Relaxed structures from a DFT study of Mn on Ga's site at the intrinsic stacking fault on (111) in GaAs (F-43m)

They can include metastable forms, forms that only their symmetry keeps from distorting, and reference structures, such as a clean host or a free molecule. Many lattices were held, and may come from another functional. Learned potentials proposed many of the starting structures, and made any amorphous part.

A periodic cell with the fault and a point defect at one site (96 As, 95 Ga and 1 Mn atoms, charge -1, net moment 5 μB), relaxed in r2SCAN:
192
Lattice="12.0318 -6.9465 0 0 13.8931 0 0 0 26.2312" pbc="T T T"
As 6.015 -3.472 2.433
As 10.033 -3.48 2.429
As 4.002 -0.001 2.429
As 8.021 0.001 2.436
As 1.999 3.467 2.428
As 6.017 3.475 2.433
As 10.029 3.483 2.429
As 0 6.946 2.433
As 4.01 6.947 2.436
As 8.03 6.945 2.429
As 2.003 10.429 2.428
As 0 0.001 2.47
Ga 8.025 -4.633 3.242
Ga 6.008 -1.153 3.244
Ga 10.027 -1.167 3.244
Ga 4.007 2.314 3.242
Ga 8.029 2.322 3.244
Ga 2.005 5.78 3.244
Ga 6.025 5.794 3.244
Ga 0.001 9.267 3.242
Ga 4.003 9.268 3.244
Ga 1.986 -1.145 3.269
Ga 0 2.293 3.269
Ga 10.047 5.801 3.269
As 8.023 -4.631 5.707
As 2.016 -1.163 5.728
As 6.016 -1.158 5.708
As 10.028 -1.156 5.708
As 0 2.328 5.728
As 4.009 2.316 5.706
As 8.019 2.317 5.708
As 2.004 5.791 5.708
As 6.015 5.788 5.708
As 10.016 5.783 5.728
As 0 9.265 5.706
As 4.012 9.263 5.708
Ga 10.028 -5.789 6.529
Ga 4.016 -2.318 6.537
Ga 8.023 -2.315 6.523
Ga 2.004 1.158 6.529
Ga 6.015 1.158 6.523
Ga 10.026 1.16 6.523
Ga 0 4.638 6.537
Ga 4.009 4.631 6.523
Ga 8.016 4.629 6.537
Ga 2.005 8.107 6.523
Ga 6.018 8.104 6.523
Ga 0 11.58 6.529
As 10.025 -5.787 8.987
As 4.015 -2.318 8.993
As 8.021 -2.315 8.983
As 2.006 1.159 8.987
As 6.015 1.158 8.983
As 10.026 1.159 8.983
As 0 4.638 8.993
As 4.009 4.632 8.983
As 8.016 4.629 8.993
As 2.005 8.106 8.983
As 6.016 8.105 8.983
As 0 11.577 8.987
Ga 6.02 -3.474 9.812
Ga 10.026 -3.471 9.81
Ga 0 0.001 9.808
Ga 4.011 0.001 9.81
Ga 8.021 0.001 9.808
Ga 2.005 3.475 9.81
Ga 6.012 3.472 9.813
Ga 10.026 3.474 9.81
Ga 4.01 6.948 9.807
Ga 8.02 6.947 9.81
Ga 0 6.952 9.813
Ga 2.006 10.42 9.81
As 6.017 -3.474 12.281
As 10.025 -3.472 12.278
As -0.001 0.001 12.278
As 4.01 0.001 12.278
As 8.02 0.001 12.277
As 2.005 3.474 12.278
As 6.013 3.473 12.281
As 10.026 3.474 12.278
As -0.001 6.95 12.281
As 4.01 6.947 12.277
As 8.02 6.948 12.278
As 2.004 10.42 12.278
Ga 10.026 -5.788 13.106
Ga 4.01 -2.315 13.104
Ga 8.021 -2.314 13.108
Ga 2.004 1.158 13.106
Ga 6.015 1.157 13.108
Ga 10.024 1.159 13.108
Ga -0.001 4.632 13.104
Ga 4.009 4.632 13.108
Ga 8.02 4.632 13.104
Ga 2.005 8.105 13.108
Ga 6.014 8.104 13.108
Ga -0.001 11.579 13.106
As 10.027 -5.788 15.572
As 4.008 -2.314 15.568
As 8.021 -2.315 15.573
As 2.005 1.158 15.572
As 6.016 1.158 15.574
As 10.026 1.158 15.574
As 0 4.629 15.569
As 4.01 4.632 15.574
As 8.023 4.633 15.568
As 2.005 8.105 15.574
As 6.016 8.105 15.573
As 0 11.579 15.572
Ga 6.013 -3.47 16.392
Ga 10.027 -3.473 16.397
Ga 0 0.001 16.399
Ga 4.01 0 16.397
Ga 8.021 0.001 16.398
Ga 2.005 3.474 16.397
Ga 6.02 3.476 16.392
Ga 10.027 3.475 16.397
Ga 0 6.943 16.393
Ga 4.011 6.947 16.398
Ga 8.022 6.947 16.397
Ga 2.005 10.422 16.397
As 6.008 -3.469 18.841
As 10.027 -3.476 18.847
As 4.008 0.001 18.847
As 8.021 0 18.85
As 2.005 3.471 18.848
As 6.023 3.478 18.841
As 10.029 3.476 18.847
As 0 6.938 18.842
As 4.01 6.947 18.85
As 8.024 6.948 18.847
As 2.003 10.422 18.848
As 0 0 18.851
Ga 8.012 -4.625 19.66
Ga 2.004 -1.156 19.681
Ga 6.013 -1.155 19.67
Ga 10.026 -1.162 19.67
Ga 0 2.314 19.681
Ga 4.02 2.321 19.66
Ga 8.025 2.318 19.67
Ga 2.006 5.785 19.67
Ga 6.019 5.792 19.67
Ga 10.028 5.79 19.681
Ga 0 9.252 19.66
Ga 4.007 9.264 19.67
As 8.01 -4.624 22.104
As 1.998 -1.153 22.13
As 6.011 -1.154 22.122
As 10.026 -1.164 22.122
As 0 2.306 22.13
As 4.022 2.323 22.104
As 8.027 2.319 22.122
As 2.005 5.783 22.122
As 6.021 5.793 22.122
As 10.035 5.794 22.13
As 0 9.249 22.104
As 4.005 9.265 22.122
Ga 4.002 -2.31 22.947
Ga 8.015 -2.315 22.94
Ga 6.02 1.164 22.94
Ga 10.03 1.152 22.94
Ga 0 4.621 22.947
Ga 4.018 4.632 22.94
Ga 8.031 4.637 22.947
Ga 2.002 8.098 22.94
Ga 6.013 8.111 22.94
Ga 10.005 -5.775 22.957
Ga 2.028 1.171 22.957
Ga 0.001 11.552 22.957
As 10.002 -5.774 25.383
As 3.997 -2.307 25.399
As 8.007 -2.305 25.394
As 10.024 1.141 25.394
As 2.03 1.172 25.383
As 6.032 1.165 25.394
As 0 4.616 25.399
As 4.025 4.642 25.394
As 8.035 4.639 25.399
As 2.007 8.087 25.394
As 6 8.112 25.394
As 0 11.549 25.383
Ga 6.003 -3.465 26.203
Ga 10.004 -3.486 26.191
Mn 0 0.001 26.212
Ga 4.011 0.027 26.191
Ga 8.021 0 26.206
Ga 2.029 3.46 26.191
Ga 6.029 3.481 26.203
Ga 10.05 3.461 26.191
Ga 0 6.932 26.203
Ga 4.011 6.947 26.206
Ga 8.022 6.974 26.191
Ga 1.982 10.407 26.191
